Ba3ScO (Pm-3m)

Ba3ScO was built from Ba3InO (Pm-3m; itself a constructed crystal) by replacing In by Sc.

r2SCAN: meta-GGA DFT (VASP), gave the structure
HSE06: hybrid DFT (VASP), relaxed for itself
PBEsol: plane-wave DFT (VASP), relaxed for itself
MACE-MPA-0: machine-learned potential, relaxed for itself

Computing times, on virtual CPUs of a shared Intel Xeon server
Method | k-points | One run
r2SCAN (VASP) | 7×7×7 | not given
r2SCAN (GPAW) | 7×7×7 | 14 min on 8 CPUs
PBEsol (VASP) | 7×7×7 | not given
SCAN (GPAW) | 7×7×7 | 7.6 min on 4 CPUs
TM (VASP) | 7×7×7 | not given
MN12-SX (VASP) | 6×6×6 | not given
HSE06 (VASP) | 6×6×6 | not given
MACE-MPA-0 | n/a | under 1 s on 1 CPU
One run is the wall time to compute the 5-atom cell from scratch, at fixed geometry with those k-points, plus any analysis of its bands, orbitals and charges, which differs between methods. MN12-SX (VASP) takes its exact exchange from every second k-point along each axis. HSE06 (VASP) takes its exact exchange from every second k-point along each axis.

HSE06 tends to make a metal's bands too wide and its moments too large, so a GGA is often nearer to measurement. The density of states is a broadened average over interpolated bands, and can be 20% or more from the value at the Fermi level itself.

Property | r2SCAN | HSE06 | PBEsol | MACE-MPA-0
Formation energy (eV/atom) | −0.835 | −0.728 | −0.808 | −0.754
Volume per atom (Å³) | 35.03 | 35.58 | 32.65 | 35.37
Bulk modulus (GPa) | n/a | n/a | 29 | 23
Density of states at E_F (states/eV per atom) | 1.57 | 0.97 | 1.70 | n/a
Shear modulus (GPa) | n/a | n/a | 16 | 13
Debye temperature from elasticity (K) | n/a | n/a | 187 | 173
Highest phonon at Γ (cm⁻¹) | n/a | n/a | 147 | 131

It has no band gap in r2SCAN, and the states at the Fermi level are mainly Sc d. It has none in MN12-SX or HSE06 either.

At 0 K, PBEsol finds no imaginary vibration at the zone centre.

The crystal is cubic (Pm-3m). Its primitive cell in JSON:
{"lattice_angstrom": [[5.5951, 0.0, 0.0], [0.0, 5.5951, 0.0], [0.0, 0.0, 5.5951]], "species": ["O", "Sc", "Ba", "Ba", "Ba"], "fractional": [[0.5, 0.5, 0.5], [0.0, 0.0, 0.0], [0.0, 0.5, 0.5], [0.5, 0.0, 0.5], [0.5, 0.5, 0.0]]}